Relaxed structures from a DFT study of a Si dangling bond (backed by two O and one Si) near the interface of SiO2 on Si0.75Ge0.25(110) strained to Si

They can include metastable forms and reference structures, such as a clean host or a free molecule. Learned potentials proposed many of the starting structures, and made any amorphous part.

A reaction's end (FGe24H6O73Si128, net moment 1 μB), relaxed in r2SCAN:
232
Lattice="10.8886 0 0 0 11.5491 0 -0.1192 0.8476 31.2664" pbc="T T T"
Si 1.503 4.093 0.547
Si 1.496 0.323 0.612
Si 7.936 2.158 0.626
Si 7.967 6.076 0.637
Si 1.464 7.901 0.646
Si 2.857 6.032 0.682
Si 2.728 9.882 0.696
Si 6.633 0.214 0.845
Si 2.901 2.204 0.769
Si 6.686 4.131 0.834
Si 6.714 8.035 0.842
Si 8.077 9.936 0.802
Si 9.497 2.197 2.449
Si 0.008 0.299 2.499
Si 0.019 4.115 2.455
Si 9.5 6.022 2.462
Ge 0.019 7.948 2.565
Si 9.543 9.921 2.616
Si 4.029 6.045 2.711
Si 3.991 9.903 2.686
Si 5.35 0.245 2.775
Si 4.047 2.178 2.783
Ge 5.403 4.119 2.805
Ge 5.397 7.993 2.792
Si 1.242 0.265 4.535
Si 8.164 2.187 4.457
Si 1.289 4.153 4.485
Si 8.204 6.038 4.488
Si 6.788 0.283 4.609
Ge 2.617 2.193 4.64
Si 2.671 6.041 4.601
Si 1.303 7.939 4.603
Ge 2.648 9.896 4.628
Ge 8.188 9.898 4.596
Si 6.86 4.123 4.651
Si 6.828 7.94 4.667
Si 10.855 0.237 6.501
Ge 9.471 2.162 6.47
Ge -0.016 4.143 6.488
Si 5.475 4.136 6.548
Si 4.086 6.035 6.499
Si 9.501 6.08 6.457
Si -0.022 7.972 6.54
Si 5.463 0.25 6.552
Ge 4.081 2.2 6.583
Si 5.439 7.964 6.566
Si 4.087 9.891 6.554
Si 9.516 9.882 6.572
Ge 8.13 6.052 8.414
Ge 1.35 0.258 8.461
Si 6.797 0.256 8.481
Si 2.707 2.211 8.522
Si 8.133 2.18 8.458
Si 1.34 4.097 8.471
Si 6.781 4.092 8.484
Ge 2.723 6.04 8.466
Si 1.344 7.986 8.464
Si 6.755 7.996 8.52
Si 2.744 9.865 8.491
Si 8.152 9.888 8.49
Si 9.497 2.176 10.384
Si -0.003 4.075 10.401
Ge 5.424 4.112 10.448
Si 4.085 6.073 10.421
Ge 9.552 6.051 10.387
Si 0.026 8.008 10.418
Si 9.521 9.888 10.405
Si -0.026 11.808 10.43
Ge 5.413 11.804 10.436
Si 4.019 2.19 10.454
Si 5.437 7.976 10.474
Si 4.044 9.852 10.458
Si 8.14 2.179 12.311
Si 1.331 4.09 12.343
Ge 2.691 6.052 12.345
Si 2.692 2.175 12.385
Si 6.791 4.082 12.401
Ge 8.141 6.041 12.369
Si 1.323 8.008 12.389
Si 6.75 7.979 12.435
Si 2.722 9.888 12.408
Ge 8.168 9.884 12.376
Si 1.356 11.792 12.35
Si 6.784 11.82 12.393
Ge 9.534 2.202 14.238
Si 4.077 2.157 14.289
Si 0.013 4.14 14.283
Si 5.444 4.061 14.326
Ge 4.111 6.052 14.328
Si 9.538 6.054 14.288
Si -0.018 7.967 14.328
Ge 0.023 11.764 14.336
Si 5.438 11.809 14.322
Si 5.441 8.018 14.405
Si 9.494 9.848 14.362
Si 4.046 9.904 14.382
Si 1.459 4.075 16.139
Si 2.783 2.15 16.232
Ge 8.1 6.058 16.185
Ge 8.229 2.179 16.261
Si 6.776 4.079 16.255
Si 2.726 6.012 16.253
Ge 1.306 7.956 16.341
Si 8.1 9.886 16.258
Si 1.365 11.831 16.319
Si 6.785 11.815 16.252
Si 6.697 8.008 16.415
Si 2.714 9.905 16.361
Si 9.533 5.904 18.045
Si 0.197 4.163 18.061
Si 4.111 2.167 18.177
Si 9.68 2.289 18.182
Si 5.466 4.073 18.21
Si 4.053 5.948 18.175
Si 9.418 9.978 18.18
Si 5.461 11.797 18.192
Si 10.666 7.961 18.251
Si -0.004 11.794 18.253
Si 5.252 7.929 18.387
Si 4.013 9.981 18.355
O 8.582 5.388 19.283
H 3.195 2.165 19.359
O 8.639 2.664 19.408
O 1.033 4.319 19.493
O 8.511 10.215 19.531
O 6.378 4.016 19.592
O 3.153 5.888 19.553
O 0.863 11.57 19.64
O 6.376 11.753 19.56
O 3.18 10.352 19.747
Si 7.96 4.046 19.927
O 5.92 7.634 19.874
Si 1.952 5.275 20.422
Si 0.477 7.925 20.479
Si 7.386 10.879 20.471
F 8.417 7.735 20.562
Si 1.834 10.692 20.59
H 9.342 7.896 20.803
O 1.128 6.544 21.017
O 1.224 9.246 21.015
O 6.616 9.719 21.296
Si 6.012 8.214 21.376
O 8.274 4.11 21.487
O 8.054 11.904 21.524
O 2.489 4.436 21.673
O 4.516 8.367 22.022
O 1.98 11.501 21.968
O 6.726 7.213 22.466
O 4.957 4.028 22.588
O 3.169 2.088 22.664
Si 3.376 3.688 22.767
Si 8.712 4.646 22.927
Si 7.697 0.881 23.007
O 6.593 2.05 22.999
O 9.082 6.233 22.956
Si 2.092 1.006 23.191
O 9.985 3.818 23.46
Si 7.969 7.284 23.516
O 0.72 1.767 23.601
Si 6.086 3.449 23.61
Si 4.358 8.419 23.632
O 9.043 1.365 23.728
O 8.299 8.877 23.664
O 7.376 4.402 23.828
O 7.035 11.232 23.829
O 3.068 9.286 24.036
Si 10.223 2.367 24.154
O 4.1 6.92 24.223
O 2.938 4.09 24.283
O 5.698 9.069 24.292
Si 7.155 9.764 24.435
O 2.615 11.794 24.521
H 0.255 9.278 25.02
O 0.693 10.129 24.951
Si 2.3 10.291 25.045
O 5.346 3.303 25.054
O 7.787 6.849 25.083
Si 3.901 3.833 25.572
O 10.137 2.573 25.768
Si 3.601 6.73 25.755
O 1.992 6.96 25.859
O 7.536 9.939 25.999
O 10.278 7.184 26.116
O 9.078 4.905 26.349
O 4.014 5.269 26.319
Si 8.803 6.497 26.296
H 6.631 0.73 26.523
O 3.265 2.714 26.53
O 4.347 7.878 26.601
O 2.827 10.05 26.563
Si 9.467 3.454 26.95
Si 0.791 7.042 26.931
Si 6.732 10.912 27.034
Si 4.038 9.293 27.323
O 5.272 10.303 27.264
O 8.128 2.809 27.608
O 8.147 7.062 27.655
O 1.375 1.323 27.787
O 0.846 5.767 27.894
O 1 8.314 27.892
Si 2.648 2.299 27.95
O 10.473 3.58 28.216
O 7.471 10.905 28.473
O 9.864 12.047 28.548
O 2.17 3.646 28.723
O 9.677 9.446 28.71
O 3.735 1.498 28.848
Si 0.781 4.468 28.83
O 7.382 4.96 28.918
O 3.82 8.873 28.877
Si 7.455 3.361 28.978
Si 7.425 6.559 29.001
Si 0.539 12.139 28.957
O 5.931 2.847 29.066
O 5.917 7.153 29.085
Si 0.351 9.196 29.06
O 1.109 10.629 29.129
Si 8.934 10.833 29.099
Si 4.804 2.073 29.914
Si 4.758 7.984 29.861
O 8.308 2.914 30.296
O 8.318 6.984 30.299
O 0.665 1.347 30.387
O 0.538 4.869 30.379
O 0.473 8.523 30.523
O 3.792 6.96 30.667
O 8.88 10.919 30.708
O 5.52 0.911 30.779
H 3.557 10.748 30.826
O 4.005 3.062 30.916
O 5.508 9 30.869
H 5.596 5.029 30.981

A reaction's end (FGe24H6O73Si128, net moment 1 μB), relaxed in r2SCAN:
232
Lattice="10.8886 0 0 0 11.5491 0 -0.1192 0.8476 31.2664" pbc="T T T"
Si 1.508 4.093 0.544
Si 1.493 0.32 0.616
Si 7.934 2.155 0.632
Si 7.968 6.074 0.626
Si 1.463 7.897 0.649
Si 2.862 6.034 0.675
Si 2.726 9.879 0.7
Si 2.899 2.2 0.769
Si 6.684 4.13 0.832
Si 6.712 8.031 0.836
Si 8.076 9.931 0.802
Si 6.633 0.209 0.85
Si 0.006 0.299 2.503
Si 9.496 2.198 2.452
Si 0.02 4.116 2.453
Si 9.496 6.021 2.46
Ge 0.017 7.947 2.568
Si 9.541 9.92 2.617
Si 4.029 6.044 2.708
Si 3.989 9.901 2.689
Si 5.348 0.244 2.779
Si 4.046 2.177 2.784
Ge 5.404 4.119 2.806
Ge 5.396 7.991 2.788
Si 1.24 0.266 4.538
Si 8.162 2.189 4.461
Si 1.286 4.155 4.486
Si 8.202 6.039 4.489
Si 6.786 0.285 4.613
Ge 2.614 2.195 4.642
Si 2.669 6.042 4.599
Si 1.3 7.939 4.607
Ge 2.645 9.897 4.631
Ge 8.185 9.899 4.597
Si 6.857 4.124 4.654
Si 6.825 7.941 4.665
Si 10.852 0.24 6.505
Ge 9.467 2.165 6.476
Ge -0.02 4.146 6.491
Si 4.082 6.038 6.5
Si 9.497 6.083 6.461
Si -0.025 7.975 6.546
Si 5.458 0.253 6.556
Ge 4.077 2.203 6.587
Si 5.471 4.139 6.551
Si 5.435 7.966 6.565
Si 4.082 9.894 6.558
Si 9.512 9.885 6.575
Ge 8.125 6.057 8.419
Ge 1.346 0.263 8.467
Si 6.791 0.261 8.486
Si 2.703 2.216 8.528
Si 8.127 2.185 8.464
Si 1.335 4.102 8.476
Si 6.776 4.097 8.489
Ge 2.718 6.045 8.47
Si 1.339 7.991 8.473
Si 6.75 8.001 8.519
Si 2.739 9.87 8.497
Si 8.146 9.893 8.492
Si 9.49 2.183 10.39
Si -0.011 4.082 10.406
Si 4.078 6.08 10.426
Ge 9.544 6.057 10.396
Si 0.019 8.014 10.429
Si 9.515 9.895 10.408
Si -0.032 11.815 10.434
Ge 5.408 11.811 10.443
Si 4.014 2.197 10.462
Ge 5.419 4.12 10.456
Si 5.431 7.982 10.474
Si 4.037 9.858 10.466
Si 8.136 2.188 12.321
Si 1.321 4.097 12.348
Si 2.682 2.183 12.392
Si 6.785 4.09 12.411
Ge 8.138 6.049 12.383
Ge 2.68 6.059 12.35
Si 1.312 8.015 12.405
Si 6.746 7.988 12.432
Si 2.711 9.896 12.416
Ge 8.164 9.894 12.38
Si 1.347 11.801 12.356
Si 6.778 11.83 12.4
Si 4.059 2.168 14.302
Ge 9.524 2.213 14.253
Si 0.012 4.148 14.295
Si 5.429 4.069 14.331
Ge 4.102 6.062 14.331
Si 9.532 6.059 14.308
Ge 0.02 11.777 14.346
Si 5.423 11.823 14.325
Si -0.025 7.976 14.352
Si 5.43 8.028 14.393
Si 4.036 9.915 14.389
Si 9.49 9.861 14.366
Si 1.457 4.095 16.155
Ge 8.083 6.048 16.201
Si 8.082 9.906 16.249
Si 2.78 2.165 16.259
Ge 8.209 2.191 16.274
Si 6.743 4.086 16.27
Si 2.732 6.029 16.268
Si 1.358 11.844 16.335
Si 6.762 11.827 16.257
Ge 1.312 7.97 16.361
Si 6.697 8.014 16.388
Si 2.719 9.92 16.38
Si 0.194 4.186 18.077
Si 9.517 5.927 18.064
Si 4.111 2.176 18.212
Si 9.669 2.32 18.189
Si 5.443 4.103 18.24
Si 4.039 5.988 18.207
Si 10.648 7.976 18.231
Si 9.406 9.98 18.16
Si 5.461 11.801 18.216
Si -0.025 11.809 18.263
Si 5.3 7.939 18.37
Si 4.02 9.973 18.38
H 3.187 2.162 19.386
O 8.63 2.742 19.4
O 8.598 5.491 19.366
O 1.056 4.322 19.494
O 8.505 10.131 19.532
O 6.383 4.094 19.602
O 3.101 5.991 19.563
O 0.863 11.571 19.632
O 6.419 11.751 19.556
O 6.115 7.661 19.797
O 3.155 10.292 19.762
Si 7.961 4.117 19.951
Si 1.915 5.333 20.431
Si 0.328 7.933 20.479
Si 7.42 10.867 20.467
Si 1.798 10.651 20.584
O 0.996 6.547 20.988
O 1.128 9.234 20.989
F 9.786 8.019 21.176
Si 6.13 8.18 21.326
O 6.651 9.712 21.3
O 8.258 4.12 21.512
O 8.093 11.888 21.522
O 2.51 4.53 21.686
O 4.645 8.202 21.995
O 1.978 11.454 21.963
O 7.007 7.207 22.297
O 3.097 2.109 22.582
O 4.963 3.979 22.587
Si 3.366 3.695 22.747
Si 7.706 0.821 23.018
O 6.613 2.003 23.014
Si 8.732 4.582 22.966
O 9.201 6.134 23.043
Si 2.103 0.976 23.167
O 9.979 3.692 23.45
Si 8.128 7.273 23.483
H 0.673 7.545 23.513
Si 6.092 3.403 23.616
Si 4.459 8.326 23.602
O 0.721 1.667 23.651
O 8.432 8.868 23.669
O 9.04 1.255 23.793
O 7.017 11.152 23.792
O 7.381 4.353 23.853
O 3.216 9.275 23.966
Si 10.222 2.27 24.188
O 4.123 6.855 24.214
O 5.829 8.912 24.25
O 2.94 4.057 24.276
Si 7.237 9.701 24.421
O 2.723 11.78 24.47
H 0.429 9.219 24.577
O 0.804 10.069 24.828
O 7.831 6.851 25.046
Si 2.404 10.264 24.962
O 5.341 3.255 25.053
Si 3.899 3.797 25.567
O 10.138 2.526 25.794
Si 3.622 6.694 25.752
O 2.019 6.954 25.856
O 7.594 9.917 25.983
O 10.297 7.147 26.123
O 9.075 4.876 26.329
O 4.018 5.231 26.319
Si 8.816 6.473 26.279
O 3.255 2.686 26.528
O 2.871 10.017 26.499
H 6.682 12.258 26.489
O 4.386 7.844 26.58
Si 0.811 7.037 26.927
Si 9.468 3.436 26.954
Si 6.772 10.892 27.001
O 5.308 10.279 27.198
Si 4.075 9.271 27.282
O 8.131 2.795 27.62
O 8.143 7.035 27.633
O 1.372 1.309 27.793
O 0.887 5.76 27.891
O 1.016 8.307 27.892
Si 2.647 2.28 27.955
O 10.476 3.588 28.216
O 7.477 10.883 28.457
O 9.864 12.032 28.55
O 2.175 3.627 28.729
O 9.684 9.429 28.711
Si 0.793 4.465 28.827
O 3.85 8.879 28.842
O 3.738 1.482 28.85
O 7.382 4.949 28.924
Si 7.456 3.35 28.985
Si 7.429 6.548 28.99
Si 0.538 12.126 28.963
O 5.932 2.835 29.071
O 5.923 7.145 29.079
Si 0.359 9.184 29.058
O 1.113 10.618 29.133
Si 8.935 10.814 29.096
Si 4.766 7.987 29.845
Si 4.804 2.061 29.917
O 8.309 2.906 30.304
O 8.321 6.979 30.288
O 0.659 1.336 30.392
O 0.546 4.869 30.375
O 0.478 8.513 30.523
O 3.785 6.976 30.652
O 8.872 10.906 30.704
O 5.521 0.901 30.784
H 3.555 10.742 30.829
O 4.006 3.051 30.918
O 5.512 9.001 30.858
H 5.589 5.025 30.984

A reaction's end (FGe24H6O73Si128, net moment 1 μB), relaxed in HSE06:
232
Lattice="10.8886 0 0 0 11.5491 0 -0.1192 0.8476 31.2664" pbc="T T T"
Si 1.5 0.321 0.639
Si 7.935 2.165 0.65
Si 1.505 4.092 0.557
Si 7.964 6.079 0.649
Si 2.857 6.035 0.689
Si 1.465 7.902 0.665
Si 2.73 9.881 0.724
Si 2.901 2.204 0.789
Si 8.065 9.94 0.813
Si 6.628 0.223 0.864
Si 6.685 4.135 0.854
Si 6.71 8.035 0.857
Si 0.003 0.302 2.514
Si 9.497 2.2 2.466
Si 0.017 4.119 2.462
Si 9.496 6.021 2.473
Ge 0.014 7.95 2.578
Si 9.54 9.925 2.62
Si 4.025 6.046 2.72
Si 3.991 9.905 2.707
Si 5.348 0.247 2.793
Si 4.049 2.179 2.797
Ge 5.402 4.123 2.824
Ge 5.393 7.993 2.807
Si 1.236 0.266 4.545
Si 8.162 2.189 4.467
Si 1.286 4.158 4.49
Si 8.204 6.04 4.496
Si 6.788 0.286 4.62
Ge 2.611 2.195 4.649
Si 2.668 6.043 4.607
Si 1.301 7.939 4.614
Ge 2.645 9.899 4.644
Ge 8.187 9.9 4.602
Si 6.863 4.126 4.665
Si 6.829 7.94 4.678
Si 10.852 0.237 6.508
Ge 9.469 2.163 6.477
Ge -0.018 4.146 6.492
Si 4.087 6.037 6.5
Si 9.501 6.084 6.461
Si -0.024 7.975 6.547
Si 5.463 0.251 6.559
Ge 4.082 2.202 6.588
Si 5.475 4.139 6.554
Si 5.438 7.965 6.572
Si 4.089 9.893 6.563
Si 9.515 9.883 6.578
Ge 8.127 6.056 8.414
Ge 1.351 0.258 8.464
Si 6.798 0.258 8.484
Si 2.706 2.213 8.524
Si 8.13 2.182 8.462
Si 1.341 4.098 8.474
Si 6.78 4.093 8.486
Ge 2.722 6.043 8.466
Si 1.344 7.99 8.465
Si 6.753 8 8.523
Si 2.745 9.865 8.495
Si 8.15 9.89 8.491
Si 9.497 2.177 10.382
Si -0.004 4.074 10.4
Ge 5.421 4.114 10.448
Si 4.085 6.078 10.418
Ge 9.555 6.054 10.383
Si 0.027 8.013 10.415
Si 9.521 9.89 10.402
Si -0.028 11.81 10.428
Ge 5.411 11.805 10.436
Si 4.016 2.192 10.453
Si 5.437 7.978 10.476
Si 4.044 9.851 10.459
Si 8.14 2.18 12.304
Si 1.331 4.09 12.337
Ge 2.688 6.056 12.34
Si 1.357 11.791 12.343
Si 2.688 2.175 12.379
Si 6.792 4.082 12.396
Ge 8.142 6.043 12.364
Si 1.321 8.014 12.383
Si 6.749 7.981 12.432
Si 2.722 9.89 12.404
Ge 8.168 9.886 12.373
Si 6.785 11.823 12.389
Ge 9.537 2.204 14.227
Si 4.078 2.157 14.275
Si 0.016 4.144 14.276
Si 5.442 4.06 14.313
Ge 4.113 6.055 14.32
Si 9.542 6.057 14.279
Si -0.017 7.969 14.32
Ge 0.024 11.763 14.326
Si 5.436 11.81 14.313
Si 5.441 8.023 14.4
Si 9.493 9.847 14.359
Si 4.046 9.907 14.373
Si 1.467 4.075 16.125
Si 2.789 2.151 16.216
Ge 8.229 2.179 16.248
Si 6.778 4.079 16.232
Si 2.728 6.013 16.245
Ge 8.095 6.062 16.17
Si 6.784 11.815 16.239
Ge 1.307 7.957 16.332
Si 2.714 9.908 16.347
Si 8.096 9.888 16.251
Si 1.372 11.833 16.303
Si 6.693 8.013 16.41
Si 0.205 4.167 18.044
Si 9.536 5.901 18.023
Si 4.121 2.168 18.155
Si 9.689 2.293 18.163
Si 5.476 4.07 18.184
Si 4.06 5.941 18.163
Si 10.656 7.963 18.231
Si 9.418 9.987 18.168
Si 0.002 11.799 18.231
Si 5.46 11.793 18.178
Si 4.005 9.985 18.341
Si 5.241 7.932 18.379
H 3.206 2.173 19.335
O 8.599 5.373 19.262
O 8.658 2.66 19.396
O 1.034 4.327 19.476
O 3.17 5.859 19.541
O 8.529 10.242 19.524
O 6.373 11.741 19.542
O 6.395 4.007 19.557
O 0.864 11.581 19.617
O 3.169 10.358 19.728
Si 7.971 4.038 19.905
O 5.901 7.647 19.866
Si 1.957 5.274 20.407
F 8.404 7.73 20.494
Si 0.471 7.926 20.461
Si 7.389 10.885 20.458
Si 1.824 10.698 20.57
H 9.309 7.881 20.765
O 1.148 6.556 20.985
O 1.211 9.253 20.982
O 6.633 9.716 21.277
Si 6.023 8.218 21.368
O 8.27 4.107 21.466
O 8.037 11.915 21.517
O 2.474 4.443 21.669
O 4.538 8.371 22.029
O 1.953 11.497 21.953
O 6.747 7.22 22.451
O 3.122 2.087 22.643
O 4.933 4 22.577
Si 3.351 3.678 22.758
Si 8.692 4.634 22.911
O 9.076 6.216 22.949
Si 7.681 0.868 23.006
O 6.579 2.037 23.012
Si 2.06 0.998 23.178
O 9.949 3.793 23.456
Si 7.976 7.275 23.515
O 0.688 1.748 23.602
Si 6.065 3.439 23.601
Si 4.376 8.415 23.636
O 9.02 1.34 23.742
O 8.315 8.864 23.666
O 7.347 4.403 23.797
O 7.019 11.207 23.807
O 3.102 9.302 24.036
Si 10.195 2.35 24.158
O 4.085 6.925 24.223
O 2.925 4.076 24.276
O 5.724 9.034 24.302
Si 7.169 9.75 24.431
O 2.601 11.795 24.505
O 0.716 10.102 24.948
O 5.333 3.304 25.047
H 0.294 9.245 24.995
Si 2.317 10.293 25.04
O 7.802 6.841 25.082
Si 3.888 3.83 25.564
O 10.114 2.569 25.77
Si 3.588 6.73 25.754
O 1.983 6.962 25.87
O 7.559 9.95 25.985
O 10.276 7.17 26.142
O 3.999 5.267 26.304
Si 8.799 6.489 26.307
O 9.066 4.899 26.359
H 6.632 0.729 26.512
O 3.258 2.716 26.53
O 4.337 7.87 26.604
O 2.853 10.06 26.555
Si 9.464 3.454 26.959
Si 0.79 7.045 26.95
Si 6.749 10.913 27.021
O 5.298 10.285 27.248
Si 4.055 9.292 27.318
O 8.137 2.813 27.641
O 8.134 7.053 27.661
O 1.39 1.321 27.818
O 0.86 5.78 27.921
O 0.996 8.32 27.904
Si 2.657 2.304 27.957
O 10.488 3.592 28.207
O 7.492 10.913 28.454
O 9.882 12.046 28.575
O 2.178 3.651 28.722
O 9.685 9.45 28.735
O 3.756 1.518 28.848
Si 0.791 4.471 28.836
O 7.386 4.963 28.942
O 3.844 8.883 28.874
Si 7.465 3.368 29.007
Si 7.422 6.559 29.015
Si 0.554 12.135 28.983
O 5.944 2.855 29.1
O 5.915 7.148 29.1
Si 0.357 9.199 29.078
O 1.119 10.626 29.148
Si 8.939 10.837 29.109
Si 4.808 2.085 29.932
Si 4.761 7.987 29.868
O 8.315 2.929 30.327
O 8.31 6.986 30.313
O 0.678 1.334 30.414
O 0.551 4.857 30.388
O 0.484 8.529 30.539
O 3.783 6.976 30.672
O 8.85 10.922 30.713
O 5.514 0.924 30.802
O 3.996 3.064 30.929
O 5.51 8.994 30.881
H 3.561 10.749 30.857
H 5.591 5.028 31.005

A reaction's end (FGe24H6O73Si128, net moment 1 μB), relaxed in HSE06:
232
Lattice="10.8886 0 0 0 11.5491 0 -0.1192 0.8476 31.2664" pbc="T T T"
Si 1.499 0.317 0.643
Si 1.508 4.088 0.557
Si 7.964 6.075 0.639
Si 7.934 2.16 0.656
Si 2.859 6.033 0.684
Si 1.465 7.897 0.664
Si 2.728 9.876 0.726
Si 2.901 2.199 0.791
Si 6.707 8.03 0.849
Si 8.063 9.934 0.812
Si 6.627 0.218 0.869
Si 6.684 4.132 0.852
Si 0.002 0.299 2.517
Si 9.496 2.199 2.47
Si 0.016 4.118 2.463
Si 9.493 6.019 2.47
Ge 0.012 7.946 2.578
Si 9.538 9.922 2.62
Si 4.025 6.043 2.717
Si 3.989 9.902 2.709
Si 5.346 0.244 2.797
Si 4.05 2.178 2.8
Ge 5.404 4.122 2.825
Ge 5.392 7.989 2.803
Si 1.235 0.265 4.548
Si 8.16 2.189 4.471
Si 1.283 4.159 4.491
Si 8.203 6.04 4.497
Si 6.786 0.286 4.624
Si 2.666 6.043 4.606
Si 1.298 7.938 4.616
Ge 2.643 9.898 4.647
Ge 8.185 9.9 4.602
Ge 2.609 2.196 4.651
Si 6.861 4.127 4.669
Si 6.826 7.939 4.676
Si 10.85 0.239 6.511
Ge 9.467 2.164 6.481
Ge -0.021 4.147 6.495
Si 4.083 6.039 6.502
Si 9.498 6.086 6.464
Si 5.46 0.253 6.563
Ge 4.078 2.204 6.592
Si 5.472 4.142 6.557
Si 5.434 7.967 6.571
Si 10.862 7.976 6.552
Si 4.085 9.894 6.566
Si 9.513 9.884 6.579
Ge 8.123 6.059 8.419
Ge 1.348 0.262 8.468
Si 6.794 0.261 8.488
Si 2.703 2.218 8.53
Si 8.125 2.185 8.466
Si 1.337 4.102 8.478
Si 6.776 4.097 8.491
Ge 2.719 6.047 8.469
Si 1.34 7.994 8.473
Si 6.749 8.004 8.522
Si 2.742 9.869 8.5
Si 8.146 9.894 8.492
Si 9.491 2.183 10.387
Si -0.01 4.08 10.403
Si 4.08 6.084 10.423
Ge 9.548 6.06 10.391
Si 0.021 8.019 10.425
Si 9.516 9.897 10.404
Si -0.033 11.816 10.432
Ge 5.407 11.811 10.441
Si 4.012 2.198 10.46
Ge 5.418 4.12 10.454
Si 5.432 7.984 10.475
Si 4.038 9.856 10.466
Si 8.137 2.189 12.313
Si 1.323 4.097 12.341
Ge 2.679 6.063 12.344
Si 1.349 11.8 12.347
Si 2.68 2.183 12.385
Si 6.787 4.09 12.404
Ge 8.139 6.05 12.377
Si 1.312 8.02 12.397
Si 6.746 7.989 12.429
Si 2.713 9.897 12.411
Ge 8.165 9.896 12.375
Si 6.78 11.832 12.396
Ge 9.53 2.214 14.24
Si 4.061 2.168 14.287
Si 5.428 4.067 14.317
Si 0.016 4.152 14.285
Ge 4.105 6.064 14.323
Si 9.538 6.062 14.297
Si -0.022 7.978 14.341
Ge 0.023 11.775 14.335
Si 5.423 11.824 14.315
Si 5.432 8.033 14.389
Si 4.038 9.918 14.38
Si 9.491 9.86 14.36
Si 1.465 4.095 16.139
Si 2.785 2.165 16.242
Si 6.749 4.085 16.244
Ge 8.082 6.053 16.182
Si 8.081 9.907 16.238
Si 6.765 11.827 16.242
Ge 8.212 2.191 16.258
Si 2.734 6.03 16.259
Ge 1.313 7.971 16.349
Si 1.365 11.846 16.319
Si 6.696 8.018 16.384
Si 2.72 9.922 16.366
Si 9.52 5.924 18.041
Si 0.201 4.188 18.057
Si 9.406 9.989 18.146
Si 4.123 2.177 18.186
Si 9.678 2.323 18.168
Si 5.456 4.098 18.21
Si 4.049 5.979 18.192
Si 10.638 7.979 18.21
Si -0.019 11.813 18.242
Si 5.464 11.799 18.198
Si 5.292 7.941 18.366
Si 4.018 9.98 18.364
O 8.606 5.482 19.34
H 3.203 2.171 19.361
O 8.652 2.741 19.386
O 1.06 4.324 19.472
O 8.514 10.151 19.518
O 6.416 11.741 19.538
O 6.399 4.082 19.565
O 3.127 5.953 19.552
O 0.865 11.581 19.61
O 3.158 10.316 19.742
O 6.093 7.667 19.797
Si 7.972 4.111 19.926
Si 1.923 5.325 20.411
Si 0.34 7.935 20.449
Si 7.42 10.869 20.453
Si 1.798 10.662 20.561
O 1.019 6.555 20.945
O 1.142 9.236 20.944
F 9.814 8.018 21.168
Si 6.127 8.185 21.324
O 6.66 9.709 21.28
O 8.256 4.121 21.488
O 8.077 11.892 21.513
O 2.49 4.529 21.681
O 1.95 11.452 21.949
O 4.649 8.218 22.003
O 7 7.214 22.297
O 3.052 2.107 22.566
O 4.936 3.953 22.572
Si 3.34 3.685 22.737
Si 8.708 4.575 22.948
Si 7.69 0.811 23.011
O 6.596 1.99 23.012
O 9.179 6.124 23.036
Si 2.069 0.971 23.156
O 9.943 3.679 23.446
Si 8.117 7.266 23.487
H 0.711 7.459 23.519
O 0.687 1.656 23.646
Si 6.069 3.39 23.599
Si 4.46 8.335 23.608
O 8.428 8.857 23.674
O 9.016 1.243 23.795
O 7.349 4.353 23.818
O 7.005 11.137 23.774
O 3.231 9.296 23.969
Si 10.193 2.263 24.187
O 4.099 6.871 24.216
O 2.928 4.046 24.268
O 5.835 8.898 24.259
Si 7.237 9.696 24.418
O 2.701 11.786 24.457
H 0.452 9.208 24.585
O 0.817 10.054 24.848
O 5.327 3.249 25.04
Si 2.413 10.273 24.967
O 7.837 6.844 25.051
Si 3.89 3.794 25.556
O 10.112 2.525 25.791
Si 3.61 6.696 25.753
O 2.01 6.945 25.878
O 7.601 9.932 25.972
O 10.292 7.129 26.149
O 9.056 4.869 26.338
O 4.015 5.23 26.298
Si 8.809 6.465 26.291
O 3.25 2.692 26.527
O 2.899 10.032 26.497
H 6.66 12.258 26.48
O 4.375 7.839 26.584
Si 9.464 3.436 26.961
Si 0.807 7.04 26.95
Si 6.779 10.896 26.995
O 5.331 10.258 27.211
Si 4.087 9.267 27.286
O 8.131 7.027 27.642
O 8.141 2.796 27.652
O 1.389 1.31 27.821
O 0.891 5.783 27.935
O 1.008 8.321 27.896
Si 2.658 2.291 27.96
O 10.491 3.6 28.202
O 7.5 10.904 28.439
O 9.885 12.037 28.578
O 2.181 3.638 28.725
O 9.691 9.44 28.737
Si 0.8 4.468 28.837
O 3.862 8.874 28.844
O 3.759 1.507 28.85
O 7.39 4.951 28.949
Si 7.468 3.356 29.015
Si 7.427 6.547 29.005
Si 0.556 12.126 28.988
O 5.946 2.846 29.107
O 5.92 7.136 29.096
Si 0.364 9.191 29.074
Si 8.942 10.826 29.106
O 1.124 10.618 29.152
Si 4.808 2.075 29.936
Si 4.766 7.982 29.855
O 8.318 2.918 30.335
O 8.313 6.982 30.303
O 0.677 1.327 30.418
O 0.553 4.846 30.39
O 0.49 8.519 30.534
O 3.779 6.981 30.662
O 8.843 10.914 30.709
O 5.513 0.916 30.808
O 3.995 3.055 30.932
O 5.512 8.991 30.869
H 3.56 10.743 30.859
H 5.587 5.021 31.006
